Relaxed surfaces of In3O6FH4 (P21)

Miller indices refer to the conventional cell with roughly a = 4.8 Å, b = 3.3 Å, c = 18.6 Å, beta = 88.5°. A slab's termination, or an adsorbate's site, needn't be the most stable one. Unless it was free, the lattice is the bulk crystal's, which may come from another functional.

A (001) slab (2 F, 8 H, 6 In and 12 O atoms), relaxed in r2SCAN+rVV10:
28
Lattice="3.3343 0 0 0 4.819 0 0 0 32.4192" pbc="T T F"
H 0.214 1.638 7.254
O 1.049 1.705 7.736
F 2.484 3.993 9.259
In 0.808 2.65 9.463
H 2.477 0.579 9.985
O 2.481 1.491 10.358
O 0.815 3.275 11.592
H 0.814 4.217 11.917
In 2.482 2.022 12.485
O 0.815 0.778 12.937
O 2.482 3.194 14.253
In 0.815 4.439 14.712
H 2.483 1.832 15.219
O 2.483 0.89 15.558
O 0.815 3.929 16.861
H 0.815 2.987 17.2
In 2.482 0.38 17.707
O 0.815 1.625 18.167
O 2.482 4.041 19.482
In 0.815 2.797 19.934
H 2.481 0.602 20.502
O 2.482 1.544 20.827
O 0.814 3.328 22.061
H 0.81 4.24 22.435
In 2.475 2.169 22.956
F 0.816 0.826 23.16
O 2.716 3.114 24.684
H 1.881 3.181 25.166

A (001) slab (4 F, 16 H, 12 In and 24 O atoms), relaxed in r2SCAN+rVV10 with the first 32 atoms held:
56
Lattice="3.3343 0 0 0 4.819 0 0 0 51.2143" pbc="T T F"
H 2.477 1.814 15.223
O 2.477 0.877 15.555
O 0.81 3.942 16.864
H 0.81 3.005 17.196
In 2.477 0.399 17.696
O 0.81 1.635 18.145
O 2.477 4.049 19.456
In 0.81 2.814 19.899
H 2.477 0.615 20.451
O 2.477 1.552 20.773
O 0.81 3.3 22.026
H 0.807 4.204 22.409
In 2.468 2.137 22.9
F 0.815 0.796 23.093
O 2.692 3.108 24.599
H 1.97 2.978 25.249
H 0.303 2.758 25.965
O 1.025 2.628 26.615
F 2.483 0.12 28.122
In 0.801 3.599 28.315
H 2.474 1.532 28.805
O 2.477 2.435 29.188
O 0.81 4.183 30.441
H 0.81 0.301 30.764
In 2.477 2.921 31.316
O 0.81 1.686 31.758
O 2.477 4.1 33.069
In 0.81 0.518 33.518
H 2.477 2.731 34.018
O 2.477 1.793 34.35
O 0.81 0.039 35.659
H 0.81 3.921 35.991
H 0.218 1.635 7.249
O 1.051 1.702 7.733
F 2.483 3.987 9.261
In 0.805 2.642 9.462
H 2.473 0.571 9.983
O 2.478 1.483 10.357
O 0.811 3.265 11.592
H 0.811 4.207 11.917
In 2.478 2.012 12.484
O 0.811 0.769 12.937
O 2.478 3.184 14.251
In 0.811 4.426 14.71
In 2.478 1.309 36.504
O 0.811 2.551 36.963
O 2.478 0.148 38.277
In 0.811 3.723 38.73
H 2.478 1.528 39.297
O 2.479 2.47 39.622
O 0.811 4.253 40.858
H 0.806 0.345 41.231
In 2.472 3.093 41.753
F 0.815 1.749 41.954
O 2.718 4.033 43.482
H 1.885 4.101 43.966
